Relaxed crystal structures

PbSnTe2 (P4/mmm), relaxed in HSEsol:
{"group": "P4/mmm", "cell": {"a": 4.503, "c": 6.368}, "sites": [["Pb", "1a", 0, 0, 0], ["Sn", "1d", 0.5, 0.5, 0.5], ["Te", "1b", 0, 0, 0.5], ["Te", "1c", 0.5, 0.5, 0]]}

AgPb7Sn8Te16 (P1), relaxed in HSEsol:
{"group": "P1", "cell": {"a": 11.079, "b": 10.92, "c": 10.917, "alpha": 71.12, "beta": 109.54, "gamma": 70.01}, "sites": [["Ag", "1a", 0.0223, 0.005, 1.0016], ["Pb", "1a", 0.5045, 0.0005, 0.5035], ["Pb", "1a", 0.7542, 0.4969, 0.751], ["Pb", "1a", 0.2514, 0.5032, 0.2476], ["Pb", "1a", 0.2512, -0.0007, 0.7516], ["Pb", "1a", 0.7534, 0.0006, 0.2476], ["Pb", "1a", 0, 0.5051, 0.494], ["Pb", "1a", 0.503, 0.4968, -0.0015], ["Sn", "1a", 0.2599, 0.2502, 0.0004], ["Sn", "1a", 0.7632, 0.2518, 0.5037], ["Sn", "1a", 0.0138, 0.7498, 0.7556], ["Sn", "1a", 0.5076, 0.7515, 0.2498], ["Sn", "1a", 0.5167, 0.2471, 0.7552], ["Sn", "1a", 0.0134, 0.2466, 0.2516], ["Sn", "1a", 0.2593, 0.7561, 0.4953], ["Sn", "1a", 0.7631, 0.7555, -0.001], ["Te", "1a", 0.2367, 0.0004, 0.2445], ["Te", "1a", -0.0098, 0.2446, 0.75], ["Te", "1a", 0.7501, -0.0015, 0.7554], ["Te", "1a", 0.489, 0.2503, 0.2436], ["Te", "1a", -0.0077, 0.4998, 0], ["Te", "1a", 0.737, 0.7505, 0.4924], ["Te", "1a", 0.4921, 0.4997, 0.5003], ["Te", "1a", 0.2316, 0.7582, -0.0058], ["Te", "1a", 0.4924, -0.0006, 0], ["Te", "1a", 0.2396, 0.2497, 0.4944], ["Te", "1a", -0.0081, -0.0002, 0.5], ["Te", "1a", 0.75, 0.2411, -0.0048], ["Te", "1a", 0.2435, 0.4977, 0.7504], ["Te", "1a", -0.0099, 0.7586, 0.236], ["Te", "1a", 0.7397, 0.5004, 0.25], ["Te", "1a", 0.4885, 0.75, 0.743]]}

Pb7CdSn8Te16 (Cm), relaxed in HSEsol:
{"group": "Cm", "cell": {"a": 17.909, "b": 12.648, "c": 12.656, "beta": 134.87}, "sites": [["Pb", "2a", 0, 0, 0], ["Pb", "2a", 0.0031, 0, 0.5031], ["Pb", "2a", 0.4999, 0, 0.5009], ["Pb", "4b", 0.249, 0.2504, 0.2486], ["Pb", "4b", 0.2499, 0.2497, 0.7498], ["Cd", "2a", 0.5047, 0, 0.0066], ["Sn", "2a", 0.2552, 0, 0.5076], ["Sn", "2a", 0.2556, 0, 0.006], ["Sn", "2a", 0.7538, 0, 0.006], ["Sn", "2a", 0.7539, 0, 0.5047], ["Sn", "4b", 0.0031, 0.2507, 0.2545], ["Sn", "4b", 0.0036, 0.2506, 0.7563], ["Te", "2a", 0.2472, 0, 0.246], ["Te", "2a", 0.2563, 0, 0.7552], ["Te", "2a", 0.4948, 0, 0.2363], ["Te", "2a", 0.4947, 0, 0.752], ["Te", "2a", 0.7401, 0, 0.2377], ["Te", "2a", 0.7471, 0, 0.7449], ["Te", "2a", 0.9941, 0, 0.2429], ["Te", "2a", 0.9943, 0, 0.7438], ["Te", "4b", 0.2446, 0.25, 0.4935], ["Te", "4b", 0.2448, 0.2499, 0.9938], ["Te", "4b", 0.4967, 0.2411, 0.9945], ["Te", "4b", 0.4968, 0.2497, 0.4946]]}

Pb7BeSn8Te16 (Cm), relaxed in HSEsol:
{"group": "Cm", "cell": {"a": 12.741, "b": 17.826, "c": 10.94, "beta": 123.86}, "sites": [["Pb", "2a", 0, 0, 0], ["Pb", "2a", 0.2384, 0, 0.4959], ["Pb", "2a", 0.4956, 0, 0.9909], ["Pb", "4b", 0.248, 0.2528, 0.5019], ["Pb", "4b", 0.4914, 0.253, 0.9887], ["Be", "2a", 0.6304, 0, 0.3819], ["Sn", "4b", 0.1171, 0.1246, 0.743], ["Sn", "4b", 0.1207, 0.3737, 0.7382], ["Sn", "4b", 0.3618, 0.1274, 0.2395], ["Sn", "4b", 0.3673, 0.3793, 0.2446], ["Te", "2a", 0.0088, 0, 0.5149], ["Te", "2a", 0.2594, 0, 0.0123], ["Te", "2a", 0.5226, 0, 0.5034], ["Te", "2a", 0.7593, 0, 0.0114], ["Te", "4b", 0.0088, 0.2495, 0.5116], ["Te", "4b", 0.1307, 0.1275, 0.2568], ["Te", "4b", 0.1377, 0.3863, 0.2731], ["Te", "4b", 0.2559, 0.2537, 0.0121], ["Te", "4b", 0.3856, 0.1249, 0.751], ["Te", "4b", 0.3865, 0.3762, 0.7578]]}

Pb7AuSn8Te16 (Cm), no spin, relaxed in HSEsol:
{"group": "Cm", "cell": {"a": 12.796, "b": 17.718, "c": 11.001, "beta": 124.34}, "sites": [["Pb", "2a", 0, 0, 0], ["Pb", "2a", 0.24, 0, 0.4994], ["Pb", "2a", 0.5035, 0, 1.0072], ["Pb", "4b", 0.2522, 0.2509, 0.5058], ["Pb", "4b", 0.4939, 0.2543, 0.9901], ["Au", "2a", 0.6341, 0, 0.3849], ["Sn", "4b", 0.1093, 0.1231, 0.7408], ["Sn", "4b", 0.1163, 0.3759, 0.7417], ["Sn", "4b", 0.3644, 0.1255, 0.243], ["Sn", "4b", 0.3644, 0.3754, 0.2448], ["Te", "2a", 0.0062, 0, 0.5121], ["Te", "2a", 0.2607, 0, 0.0119], ["Te", "2a", 0.5118, 0, 0.517], ["Te", "2a", 0.7616, 0, 0.0132], ["Te", "4b", 0.0114, 0.25, 0.5128], ["Te", "4b", 0.1382, 0.1262, 0.2581], ["Te", "4b", 0.1417, 0.3717, 0.2609], ["Te", "4b", 0.2609, 0.2506, 0.0144], ["Te", "4b", 0.391, 0.1232, 0.7594], ["Te", "4b", 0.3842, 0.3788, 0.7526]]}

Pb7CdSn8Te16 (Cm), no spin, relaxed in HSEsol:
{"group": "Cm", "cell": {"a": 12.718, "b": 17.88, "c": 10.963, "beta": 125.26}, "sites": [["Pb", "2a", -0.0002, 0, -0.0007], ["Pb", "2a", 0.2446, 0, 0.5003], ["Pb", "2a", 0.5, 0, 1], ["Pb", "4b", 0.2498, 0.2505, 0.4996], ["Pb", "4b", 0.4983, 0.2507, 0.9991], ["Cd", "2a", 0.7391, 0, 0.4961], ["Sn", "4b", 0.1173, 0.124, 0.746], ["Sn", "4b", 0.119, 0.3753, 0.7457], ["Sn", "4b", 0.3702, 0.1249, 0.2475], ["Sn", "4b", 0.3685, 0.3751, 0.2472], ["Te", "2a", -0.0025, 0, 0.504], ["Te", "2a", 0.2555, 0, 0.003], ["Te", "2a", 0.5097, 0, 0.5014], ["Te", "2a", 0.7553, 0, 0.0027], ["Te", "4b", 0.0053, 0.2499, 0.5027], ["Te", "4b", 0.1339, 0.1251, 0.2511], ["Te", "4b", 0.1373, 0.3793, 0.2595], ["Te", "4b", 0.2545, 0.2507, 0.0029], ["Te", "4b", 0.3842, 0.1254, 0.7514], ["Te", "4b", 0.3785, 0.3797, 0.7418]]}

Pb7CrSn8Te16 (P1), relaxed in HSEsol:
{"group": "P1", "cell": {"a": 11.045, "b": 10.93, "c": 10.958, "alpha": 70.46, "beta": 109.86, "gamma": 70.88}, "sites": [["Cr", "1a", 0.0027, 0.0033, 1.0006], ["Pb", "1a", 0.4982, 0.0008, 0.4982], ["Pb", "1a", 0.747, 0.4983, 0.7514], ["Pb", "1a", 0.246, 0.5022, 0.2485], ["Pb", "1a", 0.2472, -0.0013, 0.7507], ["Pb", "1a", 0.7482, 0.0005, 0.248], ["Pb", "1a", 0, 0.4987, 0.5025], ["Pb", "1a", 0.4998, 0.5004, 0], ["Sn", "1a", 0.2383, 0.2518, -0.0013], ["Sn", "1a", 0.7407, 0.2505, 0.502], ["Sn", "1a", -0.0103, 0.7538, 0.7509], ["Sn", "1a", 0.487, 0.7521, 0.2465], ["Sn", "1a", 0.4925, 0.2509, 0.7507], ["Sn", "1a", -0.0132, 0.2521, 0.2466], ["Sn", "1a", 0.2376, 0.7539, 0.4952], ["Sn", "1a", 0.7412, 0.7542, -0.0014], ["Te", "1a", 0.2427, -0.0003, 0.233], ["Te", "1a", 0.009, 0.2329, 0.7703], ["Te", "1a", 0.776, -0.0011, 0.7678], ["Te", "1a", 0.5105, 0.2486, 0.2557], ["Te", "1a", 0.0083, 0.4999, -0.0027], ["Te", "1a", 0.7616, 0.7491, 0.5058], ["Te", "1a", 0.5083, 0.5, 0.4973], ["Te", "1a", 0.2551, 0.754, 0.0042], ["Te", "1a", 0.5084, -0.0002, -0.0026], ["Te", "1a", 0.261, 0.2491, 0.505], ["Te", "1a", 0.0084, -0.0005, 0.4976], ["Te", "1a", 0.7679, 0.2413, 0.0043], ["Te", "1a", 0.2579, 0.4997, 0.7466], ["Te", "1a", 0.0077, 0.7696, 0.2326], ["Te", "1a", 0.7601, 0.499, 0.2501], ["Te", "1a", 0.5094, 0.7514, 0.7524]]}

Pb7CuSn8Te16 (P1), relaxed in HSEsol:
{"group": "P1", "cell": {"a": 11.186, "b": 10.92, "c": 10.907, "alpha": 71.38, "beta": 109.84, "gamma": 69.88}, "sites": [["Cu", "1a", 0.1177, 0.0022, 0.9969], ["Pb", "1a", 0.5129, 0.0005, 0.5042], ["Pb", "1a", 0.7606, 0.4957, 0.7529], ["Pb", "1a", 0.2566, 0.5045, 0.2481], ["Pb", "1a", 0.2587, -0.0004, 0.75], ["Pb", "1a", 0.7592, 0.0008, 0.2479], ["Pb", "1a", 0.0087, 0.5058, 0.4934], ["Pb", "1a", 0.5131, 0.4952, -0.0014], ["Sn", "1a", 0.2681, 0.2519, 0.0006], ["Sn", "1a", 0.7708, 0.2478, 0.5064], ["Sn", "1a", 0.0177, 0.7535, 0.7541], ["Sn", "1a", 0.5177, 0.7495, 0.2518], ["Sn", "1a", 0.5225, 0.2474, 0.7552], ["Sn", "1a", 0.0178, 0.2478, 0.2479], ["Sn", "1a", 0.2646, 0.7546, 0.4932], ["Sn", "1a", 0.769, 0.7546, -0.0003], ["Te", "1a", 0.2398, 0.0007, 0.2421], ["Te", "1a", -0.0043, 0.244, 0.7531], ["Te", "1a", 0.75, -0.0008, 0.7536], ["Te", "1a", 0.4945, 0.2524, 0.245], ["Te", "1a", -0.0033, 0.5004, 0.0009], ["Te", "1a", 0.7445, 0.7487, 0.4957], ["Te", "1a", 0.4971, 0.4994, 0.5016], ["Te", "1a", 0.2375, 0.7579, -0.004], ["Te", "1a", 0.4976, -0.0003, 0.0011], ["Te", "1a", 0.2441, 0.2492, 0.4931], ["Te", "1a", -0.0033, 0, 0.5012], ["Te", "1a", 0.7486, 0.2468, -0.0037], ["Te", "1a", 0.247, 0.5014, 0.7517], ["Te", "1a", -0.0058, 0.7535, 0.2424], ["Te", "1a", 0.747, 0.4978, 0.2544], ["Te", "1a", 0.4921, 0.7512, 0.741]]}

Pb7ZnSn8Te16 (Cm), relaxed in HSEsol:
{"group": "Cm", "cell": {"a": 12.754, "b": 17.876, "c": 10.978, "beta": 124.26}, "sites": [["Pb", "2a", 0, 0, 0], ["Pb", "2a", 0.2367, 0, 0.4977], ["Pb", "2a", 0.498, 0, 0.9955], ["Pb", "4b", 0.2501, 0.2513, 0.5038], ["Pb", "4b", 0.4913, 0.2546, 0.9875], ["Zn", "2a", 0.6517, 0, 0.4041], ["Sn", "4b", 0.1154, 0.1237, 0.7433], ["Sn", "4b", 0.1205, 0.374, 0.7431], ["Sn", "4b", 0.3638, 0.1271, 0.2424], ["Sn", "4b", 0.3689, 0.3772, 0.246], ["Te", "2a", 0.0048, 0, 0.5145], ["Te", "2a", 0.2612, 0, 0.0145], ["Te", "2a", 0.5163, 0, 0.5135], ["Te", "2a", 0.7609, 0, 0.0137], ["Te", "4b", 0.0105, 0.2497, 0.5139], ["Te", "4b", 0.1345, 0.1267, 0.2583], ["Te", "4b", 0.1393, 0.3786, 0.2661], ["Te", "4b", 0.2585, 0.2519, 0.0148], ["Te", "4b", 0.3841, 0.3783, 0.7537], ["Te", "4b", 0.3875, 0.1244, 0.7557]]}
